Relaxed structures: Pnma SrRuO3(010) on F-43m ZnS(100)

1 cell of SrRuO3(010) on 2 of ZnS(100), with [001] along [001]; the film is strained by −2.9% and −3.5% in the plane and +3.5% along its normal. The learned potential PET-MAD placed the film on the substrate, for up to three pairs of terminations. DFT then relaxed up to 6 Å on each side of the interface, with the rest of the substrate held and the rest of the film rigid, and the same atoms of each slab alone.

The interface (18 O, 6 Ru, 14 S, 6 Sr and 14 Zn atoms), relaxed in r2SCAN+rVV10:
58
Lattice="3.7975 3.7975 0 -3.7975 3.7975 0 0 0 43.2" pbc="T T F"
Zn 1.893 1.901 7.075
S -0.215 1.901 7.275
S 0.205 5.699 7.271
Zn -0.002 0.001 8.662
Zn -0.002 3.801 8.662
S -1.901 3.815 10.014
S 1.896 3.783 10.012
Zn -1.898 1.899 11.352
Zn 1.899 1.901 11.374
S 0 1.899 12.696
S 0 5.696 12.696
Zn 0 0 14.038
Zn 0 3.797 14.038
S -1.899 3.798 15.381
S 1.899 3.797 15.381
Zn -1.899 1.899 16.724
Zn 1.899 1.899 16.724
S 0 1.899 18.066
S 0 5.696 18.066
Zn 0.002 3.797 19.396
Zn 3.788 3.798 19.419
S -1.885 3.808 20.742
S 1.876 3.787 20.758
Zn -1.909 1.913 22.092
Zn -1.906 5.68 22.141
S -0.035 1.659 23.434
S 0.009 5.948 23.437
Zn 0.093 3.802 23.901
O 0.466 3.771 25.772
O -1.865 5.253 25.821
Ru 0.04 1.823 25.939
Ru 0.007 5.729 25.945
O -1.874 2.227 26.096
O 3.452 3.777 26.129
Sr -1.967 3.843 27.931
Sr 1.833 3.896 27.933
O 0.177 2.067 27.96
O -0.132 5.496 27.964
O -1.864 2.239 29.785
O 3.463 3.769 29.763
Ru 0.029 1.865 29.969
Ru 0.04 5.675 29.972
O 0.388 3.77 30.158
O -1.866 5.311 30.152
O -0.172 1.658 31.958
Sr -1.75 3.68 31.958
Sr 2.022 3.655 31.958
O 0.247 5.875 31.958
O 0.273 3.752 33.756
O -1.847 5.43 33.756
Ru 0.051 1.854 33.989
Ru 0.051 5.651 33.989
O -1.848 2.075 34.223
O 3.627 3.753 34.223
O 0.275 2.05 36.021
Sr -1.945 3.825 36.021
Sr 1.878 3.85 36.021
O -0.145 5.428 36.021

The strained slab of Pnma SrRuO3(010) alone (18 O, 6 Ru and 6 Sr atoms), relaxed in r2SCAN+rVV10:
30
Lattice="3.7975 3.7975 0 -3.7975 3.7975 0 0 0 24" pbc="T T F"
O 0.208 3.796 6.855
O -1.91 5.477 6.855
Ru 0.025 1.929 7.16
Ru -0.043 5.659 7.16
O -1.911 2.086 7.301
O 3.597 3.798 7.302
Sr -2.022 3.841 9.044
Sr 1.842 3.908 9.045
O 0.196 2.114 9.117
O -0.227 5.488 9.117
O -1.9 2.253 10.914
O 3.43 3.786 10.915
Ru -0.009 1.882 11.141
Ru 0.003 5.692 11.141
O 0.363 3.79 11.313
O -1.904 5.32 11.312
O -0.218 1.684 13.132
Sr -1.796 3.707 13.132
Sr 1.976 3.682 13.132
O 0.201 5.901 13.132
O 0.227 3.778 14.931
O -1.893 5.456 14.931
Ru 0.005 1.88 15.164
Ru 0.005 5.678 15.164
O -1.894 2.102 15.398
O 3.581 3.78 15.398
O 0.229 2.076 17.196
Sr -1.991 3.851 17.196
Sr 1.832 3.876 17.196
O -0.191 5.454 17.196

The interface (18 O, 6 Ru, 14 S, 6 Sr and 14 Zn atoms), relaxed in r2SCAN+rVV10:
58
Lattice="3.7975 3.7975 0 -3.7975 3.7975 0 0 0 43.2" pbc="T T F"
Zn 1.893 1.901 6.847
S -0.215 1.901 7.048
S 0.205 5.699 7.044
Zn -0.002 0.001 8.434
Zn -0.002 3.801 8.434
S -1.901 3.815 9.786
S 1.896 3.783 9.785
Zn -1.898 1.899 11.125
Zn 1.899 1.901 11.146
S 0 1.899 12.468
S 0 5.696 12.468
Zn 0 0 13.811
Zn 0 3.797 13.811
S -1.899 3.798 15.153
S 1.899 3.797 15.153
Zn -1.899 1.899 16.496
Zn 1.899 1.899 16.496
S 0 1.899 17.839
S 0 5.696 17.839
Zn 0.005 3.797 19.169
Zn 3.788 3.798 19.18
S -1.893 3.803 20.498
S 1.887 3.797 20.517
Zn -1.893 1.917 21.839
Zn -1.894 5.684 21.849
S -0.01 1.734 23.21
S -0.001 5.867 23.227
Zn 0.126 3.798 23.959
O 0.287 3.754 25.883
Sr -1.628 1.965 26.037
Sr -1.608 5.792 26.047
O -3.318 3.908 26.075
O 2.274 4.194 27.846
O -0.027 5.703 27.86
Ru -3.419 3.806 27.998
Ru 0.376 3.813 28.023
O 0.772 1.905 28.144
O -1.527 3.393 28.133
Sr -1.431 1.832 30.043
O 0.526 3.935 30.009
O -3.577 3.634 30.06
Sr -1.468 5.595 30.052
O 0.583 1.885 31.81
O -1.537 3.564 31.81
Ru -3.436 3.785 32.044
Ru 0.361 3.785 32.044
O 2.26 4.006 32.277
O 0.14 5.684 32.277
Sr -1.635 1.959 34.075
O 0.166 3.561 34.075
O -3.212 3.981 34.075
Sr -1.609 5.781 34.075
O 2.26 4.006 35.874
O 0.14 5.684 35.874
Ru -3.436 3.785 36.107
Ru 0.361 3.785 36.107
O 0.583 1.885 36.34
O -1.537 3.564 36.34

The interface (18 O, 6 Ru, 14 S, 6 Sr and 14 Zn atoms), relaxed in r2SCAN+rVV10:
58
Lattice="3.7975 3.7975 0 -3.7975 3.7975 0 0 0 46.08" pbc="T T F"
S -0.004 1.899 6.978
Zn -0.004 0.452 8.588
Zn -0.002 3.349 8.586
S -1.901 3.801 9.85
S 1.893 3.801 9.851
Zn -1.876 5.699 11.204
Zn 1.87 5.699 11.205
S -0.003 1.899 12.531
S -0.003 5.697 12.56
Zn 0 0 13.886
Zn 0 3.797 13.886
S -1.899 3.798 15.229
S 1.899 3.797 15.229
Zn -1.899 1.899 16.572
Zn 1.899 1.899 16.572
S 0 1.899 17.914
S 0 5.696 17.914
Zn 0 0 19.257
Zn 0 3.797 19.257
S -1.898 3.793 20.623
S 1.899 3.794 20.587
Zn 1.9 1.921 21.947
Zn 1.902 5.665 21.948
S 0.003 1.894 23.316
S 0.002 5.693 23.313
Zn -3.462 3.792 24.599
Zn -0.333 3.795 24.597
S -1.9 3.792 26.16
Sr -1.892 5.623 28.735
Sr 1.899 5.657 28.717
O 0.181 3.748 28.758
O -0.068 7.39 28.762
O -0.35 1.766 30.591
O -1.835 4.066 30.574
Ru 0.07 3.663 30.708
Ru 0.057 7.464 30.708
O 0.472 5.564 30.843
O 1.962 3.254 30.881
O -0.078 3.512 32.751
O -3.575 3.796 32.751
Sr -1.738 5.49 32.769
Sr 2.027 5.463 32.763
O 1.965 3.438 34.51
O 0.287 5.558 34.51
Ru 0.065 3.66 34.743
Ru 0.065 7.457 34.743
O -0.156 1.762 34.976
O -1.834 3.881 34.976
O 0.289 3.856 36.775
Sr -1.931 5.631 36.775
Sr 1.892 5.656 36.775
O -0.131 7.234 36.775
O -0.156 1.762 38.573
O -1.834 3.881 38.573
Ru 0.065 3.66 38.806
Ru 0.065 7.457 38.806
O 1.965 3.438 39.04
O 0.287 5.558 39.04

The strained slab of Pnma SrRuO3(010) alone (18 O, 6 Ru and 6 Sr atoms), relaxed in r2SCAN+rVV10:
30
Lattice="3.7975 3.7975 0 -3.7975 3.7975 0 0 0 24" pbc="T T F"
O 0.287 3.749 6.825
O -3.37 3.888 6.825
Sr -1.593 1.989 6.957
Sr -1.61 5.769 6.957
O 2.266 4.2 8.731
O -0.025 5.706 8.732
Ru -3.434 3.807 8.845
Ru 0.368 3.812 8.845
O 0.767 1.908 8.972
O -1.53 3.407 8.972
Sr -1.438 1.847 10.906
O -3.571 3.651 10.894
O 0.524 3.949 10.894
Sr -1.469 5.613 10.906
O 0.589 1.907 12.666
O -1.53 3.585 12.666
Ru -3.43 3.807 12.899
Ru 0.368 3.807 12.899
O 2.266 4.028 13.132
O 0.147 5.706 13.132
Sr -1.628 1.98 14.931
O 0.172 3.583 14.931
O -3.206 4.003 14.931
Sr -1.603 5.803 14.931
O 2.266 4.028 16.73
O 0.147 5.706 16.73
Ru -3.43 3.807 16.963
Ru 0.368 3.807 16.963
O 0.589 1.907 17.196
O -1.53 3.585 17.196
